Relaxed structures from a DFT study of the reaction Si3H8(g) → Si2H5* + SiH3* (dissociative adsorption; the two halves go to facing atoms of two dimer rows) at whichever two nearby dimer atoms give the lowest path (bare Ge and bare Ge) on clean Ge(001)-2×1

They can include metastable forms and reference structures, such as a clean host or a free molecule. Learned potentials proposed many of the starting structures, and made any amorphous part.

A slab (Ge112H40Si3), relaxed in r2SCAN+rVV10 with the first 64 atoms held:
155
Lattice="16.001 0 0 0 16.001 0 0 0 27.5" pbc="T T F"
H 2 0.829 6
H 6 0.829 6
H 10.001 0.829 6
H 14.001 0.829 6
H 2 3.171 6
H 6 3.171 6
H 10.001 3.171 6
H 14.001 3.171 6
H 2 4.829 6
H 6 4.829 6
H 10.001 4.829 6
H 14.001 4.829 6
H 2 7.171 6
H 6 7.171 6
H 10.001 7.171 6
H 14.001 7.171 6
H 2 8.83 6
H 6 8.83 6
H 10.001 8.83 6
H 14.001 8.83 6
H 2 11.172 6
H 6 11.172 6
H 10.001 11.172 6
H 14.001 11.172 6
H 2 12.83 6
H 6 12.83 6
H 10.001 12.83 6
H 14.001 12.83 6
H 2 15.172 6
H 6 15.172 6
H 10.001 15.172 6
H 14.001 15.172 6
Ge 2 2 7
Ge 6 2 7
Ge 10.001 2 7
Ge 14.001 2 7
Ge 2 6 7
Ge 6 6 7
Ge 10.001 6 7
Ge 14.001 6 7
Ge 2 10.001 7
Ge 6 10.001 7
Ge 10.001 10.001 7
Ge 14.001 10.001 7
Ge 2 14.001 7
Ge 6 14.001 7
Ge 10.001 14.001 7
Ge 14.001 14.001 7
Ge 0 2 8.414
Ge 4 2 8.414
Ge 8.001 2 8.414
Ge 12.001 2 8.414
Ge 0 6 8.414
Ge 4 6 8.414
Ge 8.001 6 8.414
Ge 12.001 6 8.414
Ge 0 10.001 8.414
Ge 4 10.001 8.414
Ge 8.001 10.001 8.414
Ge 12.001 10.001 8.414
Ge 0 14.001 8.414
Ge 4 14.001 8.414
Ge 8.001 14.001 8.414
Ge 12.001 14.001 8.414
Ge 4.067 0 9.824
Ge 7.993 0.002 9.83
Ge 12.06 0.001 9.828
Ge 15.986 0.001 9.829
Ge 4.016 4.001 9.827
Ge 7.934 3.995 9.818
Ge 12.013 3.996 9.817
Ge 15.944 3.997 9.819
Ge 4.063 8.001 9.826
Ge 7.972 8.006 9.816
Ge 12.046 8 9.82
Ge 15.991 8.003 9.823
Ge 4.022 12 9.828
Ge 7.945 12.001 9.828
Ge 12.016 12.003 9.821
Ge 15.942 12.001 9.824
Ge 2.034 0.001 11.144
Ge 1.969 4.001 11.146
Ge 9.968 3.989 11.128
Ge 2.032 8.001 11.149
Ge 10.008 8.011 11.132
Ge 1.973 12 11.144
Ge 9.982 11.999 11.149
Ge 10.036 0.008 11.165
Ge 6.034 0.002 11.333
Ge 14.026 0 11.336
Ge 5.973 4.006 11.333
Ge 13.975 3.987 11.313
Ge 6.026 8.001 11.337
Ge 14.021 8.003 11.31
Ge 5.979 11.994 11.338
Ge 13.971 12.007 11.325
Ge 2.003 2.001 12.535
Ge 1.993 6 12.54
Ge 9.924 5.995 12.464
Ge 2.004 10.003 12.538
Ge 9.971 10.004 12.524
Ge 2.001 14.001 12.533
Ge 9.996 13.998 12.542
Ge 10.007 2.013 12.555
Ge 6.008 2.005 12.793
Ge 13.999 2.002 12.798
Ge 6.013 6 12.802
Ge 14.016 5.996 12.75
Ge 6.022 9.999 12.807
Ge 14.015 9.999 12.776
Ge 6.002 14.001 12.793
Ge 13.999 13.999 12.799
Ge 11.863 6.023 13.948
Ge 3.918 1.874 14.129
Ge 11.913 1.868 14.145
Ge 0.088 2.127 14.127
Ge 8.088 2.15 14.144
Ge 0.074 5.867 14.135
Ge 8.117 5.896 14.111
Ge 3.915 6.13 14.128
Ge 3.922 9.869 14.131
Ge 11.909 9.968 14.088
Ge 0.088 10.13 14.132
Ge 8.128 10.082 14.127
Ge 0.089 13.869 14.129
Ge 8.085 13.876 14.139
Ge 3.913 14.129 14.128
Ge 11.91 14.141 14.14
Ge 8.985 0.012 14.915
Ge 3.015 4.003 14.921
Ge 0.98 7.997 14.916
Ge 3.018 11.997 14.916
Ge 0.989 15.999 14.915
Ge 11.01 3.988 15.011
Ge 10.953 12.046 14.952
Ge 8.67 7.982 15.306
Ge 11.178 7.951 15.307
Ge 3.379 0.001 15.741
Ge 11.372 0.005 15.748
Ge 0.617 3.994 15.744
Ge 3.37 7.998 15.742
Ge 0.624 12.001 15.745
Ge 8.571 11.982 15.74
Ge 8.567 4.034 15.763
H 11.992 4.337 16.771
H 13.736 7.672 17.195
Si 12.268 7.487 17.374
Si 7.987 8.011 17.584
H 6.503 8.054 17.662
Si 11.909 5.252 18
H 8.472 6.793 18.284
H 8.547 9.205 18.267
H 11.817 8.337 18.51
H 10.563 5.018 18.572
H 12.955 4.721 18.911

A slab (Ge112H40Si3), relaxed in r2SCAN+rVV10 with the first 64 atoms held:
155
Lattice="16.001 0 0 0 16.001 0 0 0 27.5" pbc="T T F"
H 2 0.829 6
H 6 0.829 6
H 10.001 0.829 6
H 14.001 0.829 6
H 2 3.171 6
H 6 3.171 6
H 10.001 3.171 6
H 14.001 3.171 6
H 2 4.829 6
H 6 4.829 6
H 10.001 4.829 6
H 14.001 4.829 6
H 2 7.171 6
H 6 7.171 6
H 10.001 7.171 6
H 14.001 7.171 6
H 2 8.83 6
H 6 8.83 6
H 10.001 8.83 6
H 14.001 8.83 6
H 2 11.172 6
H 6 11.172 6
H 10.001 11.172 6
H 14.001 11.172 6
H 2 12.83 6
H 6 12.83 6
H 10.001 12.83 6
H 14.001 12.83 6
H 2 15.172 6
H 6 15.172 6
H 10.001 15.172 6
H 14.001 15.172 6
Ge 2 2 7
Ge 6 2 7
Ge 10.001 2 7
Ge 14.001 2 7
Ge 2 6 7
Ge 6 6 7
Ge 10.001 6 7
Ge 14.001 6 7
Ge 2 10.001 7
Ge 6 10.001 7
Ge 10.001 10.001 7
Ge 14.001 10.001 7
Ge 2 14.001 7
Ge 6 14.001 7
Ge 10.001 14.001 7
Ge 14.001 14.001 7
Ge 0 2 8.414
Ge 4 2 8.414
Ge 8.001 2 8.414
Ge 12.001 2 8.414
Ge 0 6 8.414
Ge 4 6 8.414
Ge 8.001 6 8.414
Ge 12.001 6 8.414
Ge 0 10.001 8.414
Ge 4 10.001 8.414
Ge 8.001 10.001 8.414
Ge 12.001 10.001 8.414
Ge 0 14.001 8.414
Ge 4 14.001 8.414
Ge 8.001 14.001 8.414
Ge 12.001 14.001 8.414
Ge 4.051 0.002 9.82
Ge 7.979 0.001 9.82
Ge 15.978 0.001 9.825
Ge 4.02 4.002 9.833
Ge 7.945 4.001 9.833
Ge 12.006 3.998 9.831
Ge 15.935 4.002 9.825
Ge 4.057 7.997 9.819
Ge 7.986 7.997 9.82
Ge 12.062 7.997 9.82
Ge 15.984 8 9.825
Ge 4.014 12.002 9.823
Ge 7.961 12.001 9.822
Ge 12.036 12.006 9.811
Ge 15.941 12.001 9.823
Ge 12.051 15.998 9.829
Ge 2.023 0.003 11.143
Ge 1.967 4.003 11.146
Ge 2.031 7.998 11.144
Ge 10.027 7.97 11.135
Ge 1.971 11.999 11.147
Ge 10.004 11.99 11.13
Ge 9.969 4.007 11.173
Ge 10.01 15.993 11.154
Ge 6.02 0.02 11.318
Ge 14.021 0.001 11.334
Ge 5.982 4.018 11.346
Ge 13.967 4.008 11.33
Ge 6.021 7.98 11.316
Ge 14.028 8 11.328
Ge 5.985 12 11.311
Ge 13.978 12 11.333
Ge 1.997 2.001 12.534
Ge 1.998 6.002 12.54
Ge 2.003 9.998 12.536
Ge 10.083 9.984 12.473
Ge 1.995 14.003 12.53
Ge 10.046 13.982 12.523
Ge 10.007 1.987 12.551
Ge 9.974 6.001 12.566
Ge 5.976 9.995 12.749
Ge 5.996 2.009 12.798
Ge 13.998 2.006 12.788
Ge 6.027 6.013 12.831
Ge 13.977 6.005 12.795
Ge 13.987 9.995 12.788
Ge 5.957 14.009 12.757
Ge 13.992 14.005 12.794
Ge 8.128 9.887 13.949
Ge 3.906 1.882 14.132
Ge 11.92 1.899 14.144
Ge 0.081 2.133 14.128
Ge 8.079 2.188 14.149
Ge 0.073 5.873 14.123
Ge 3.916 6.141 14.135
Ge 11.9 6.18 14.145
Ge 3.917 9.869 14.136
Ge 11.898 9.854 14.112
Ge 0.078 10.127 14.117
Ge 0.082 13.873 14.123
Ge 3.899 14.14 14.135
Ge 8.058 14.062 14.074
Ge 11.9 14.112 14.129
Ge 8.128 5.96 14.171
Ge 0.978 0.003 14.915
Ge 3.007 4.015 14.919
Ge 11.009 4.041 14.907
Ge 0.974 8 14.916
Ge 3.008 12 14.911
Ge 9.073 0.113 14.953
Ge 8.924 11.956 14.966
Ge 11.416 11.979 15.275
Ge 8.868 8.013 15.357
Ge 3.371 0.012 15.747
Ge 11.453 0.001 15.747
Ge 0.614 4.005 15.739
Ge 8.631 4.053 15.738
Ge 0.616 11.997 15.732
Ge 3.367 8.002 15.751
Ge 11.416 8.038 15.793
H 6.072 11.201 16.64
H 8.409 11.641 16.819
Si 7.721 8.523 17.394
H 6.376 7.89 17.497
Si 7.252 10.823 17.463
Si 11.674 11.894 17.64
H 13.097 11.682 18.007
H 10.86 10.766 18.166
H 11.186 13.156 18.252
H 8.498 8.192 18.618
H 7.138 11.449 18.808
